Relaxed structures: Hf4NiAl

Films of Hf4NiAl with (101) faces were cut to different thicknesses. Each has the bulk's composition, and bare surfaces. The in-plane lattice was held at the bulk's, and all atoms relaxed.

Hf4NiAl (P4/mcc), relaxed in PBEsol:
{"group": "P4/mcc", "cell": {"a": 6.567, "c": 5.168}, "sites": [["Al", "2c", 0.5, 0.5, 0.25], ["Hf", "8m", 0.1466, 0.3303, 0], ["Ni", "2a", 0, 0, 0.25]]}

The (101) surface of Hf4NiAl (P4/mcc), 4.1 Å film, relaxed in r2SCAN:
12
Lattice="6.5974 0 0 0 8.4292 0 0 0 15.8707" pbc="T T F"
Hf 4.078 0.592 6.68
Al 3.36 3.378 6.798
Hf 0.997 5.245 6.791
Ni 6.549 7.738 6.989
Hf 0.984 1.721 7.245
Hf 4.45 6.015 7.401
Hf 2.147 7.62 8.47
Hf 5.614 3.484 8.625
Ni 0.048 5.896 8.881
Al 3.237 1.828 9.072
Hf 5.601 8.389 9.08
Hf 2.52 4.613 9.19

The (101) surface of Hf4NiAl (P4/mcc), 4.1 Å film, relaxed in PBEsol:
12
Lattice="6.5671 0 0 0 8.3568 0 0 0 15.8707" pbc="T T F"
Hf 4.026 0.566 6.68
Al 3.358 3.353 6.804
Hf 1.02 5.171 6.808
Ni 6.517 7.652 6.987
Hf 0.957 1.696 7.244
Hf 4.43 5.964 7.399
Hf 2.137 7.553 8.472
Hf 5.611 3.465 8.627
Ni 0.05 5.865 8.883
Al 3.209 1.808 9.067
Hf 5.547 8.346 9.063
Hf 2.541 4.594 9.19

The (101) surface of Hf4NiAl (P4/mcc), 6.1 Å film, relaxed in r2SCAN:
18
Lattice="6.5974 0 0 0 8.4292 0 0 0 17.9013" pbc="T T F"
Hf 4.33 0.708 6.637
Al 3.312 3.375 6.631
Hf 1.026 5.44 6.737
Ni 6.485 7.71 7.041
Hf 1.029 1.615 7.317
Hf 4.407 6.037 7.413
Hf 5.616 3.454 8.605
Hf 2.27 7.583 8.735
Al 3.307 1.797 8.951
Ni 6.594 6.011 8.951
Hf 2.27 4.439 9.167
Hf 5.616 0.139 9.297
Hf 4.407 5.986 10.488
Hf 1.029 1.979 10.584
Ni 6.485 4.312 10.861
Hf 1.026 6.582 11.165
Al 3.312 0.218 11.27
Hf 4.33 2.885 11.265

The (101) surface of Hf4NiAl (P4/mcc), 6.1 Å film, relaxed in PBEsol:
18
Lattice="6.5671 0 0 0 8.3568 0 0 0 17.9013" pbc="T T F"
Hf 4.295 0.66 6.674
Al 3.303 3.337 6.654
Hf 1.046 5.34 6.759
Ni 6.472 7.619 7.056
Hf 0.995 1.607 7.337
Hf 4.385 5.97 7.436
Hf 5.596 3.418 8.6
Hf 2.256 7.521 8.706
Al 3.281 1.781 8.951
Ni 6.566 5.96 8.951
Hf 2.256 4.398 9.195
Hf 5.596 0.144 9.301
Hf 4.385 5.95 10.465
Hf 0.995 1.956 10.565
Ni 6.472 4.301 10.846
Hf 1.046 6.579 11.142
Al 3.303 0.225 11.247
Hf 4.295 2.902 11.227

The (101) surface of Hf4NiAl (P4/mcc), 8.1 Å film, relaxed in r2SCAN:
24
Lattice="6.5974 0 0 0 8.4292 0 0 0 19.932" pbc="T T F"
Hf 4.237 0.586 6.609
Al 3.357 3.326 6.687
Hf 0.975 5.26 6.77
Ni 6.473 7.638 7.01
Hf 1.018 1.593 7.214
Hf 4.46 5.97 7.555
Hf 5.681 3.367 8.59
Hf 2.207 7.542 8.602
Al 3.292 1.778 8.884
Ni 0.014 5.952 8.96
Hf 5.613 0.096 9.275
Hf 2.268 4.423 9.251
Hf 0.985 1.886 10.657
Hf 4.329 5.988 10.681
Al 3.305 0.204 11.048
Ni 6.584 4.458 10.972
Hf 4.391 2.869 11.33
Hf 0.917 7.043 11.342
Hf 2.137 4.441 12.377
Hf 5.58 0.388 12.718
Ni 0.125 2.772 12.922
Hf 5.623 5.15 13.162
Al 3.24 7.084 13.245
Hf 2.361 1.396 13.323

The (101) surface of Hf4NiAl (P4/mcc), 8.1 Å film, relaxed in PBEsol:
24
Lattice="6.5671 0 0 0 8.3568 0 0 0 19.932" pbc="T T F"
Hf 4.183 0.552 6.651
Al 3.332 3.296 6.708
Hf 0.964 5.175 6.809
Ni 6.425 7.543 7.031
Hf 0.996 1.557 7.245
Hf 4.409 5.9 7.572
Hf 5.654 3.331 8.593
Hf 2.176 7.481 8.61
Al 3.27 1.768 8.902
Ni 6.566 5.902 8.977
Hf 5.591 0.094 9.287
Hf 2.253 4.396 9.274
Hf 0.976 1.871 10.645
Hf 4.314 5.926 10.658
Al 3.297 0.196 11.03
Ni 0.001 4.419 10.956
Hf 4.391 2.84 11.322
Hf 0.913 6.99 11.339
Hf 2.158 4.421 12.36
Hf 5.572 0.407 12.687
Ni 0.143 2.778 12.901
Hf 5.603 5.146 13.123
Al 3.235 7.025 13.224
Hf 2.384 1.413 13.281
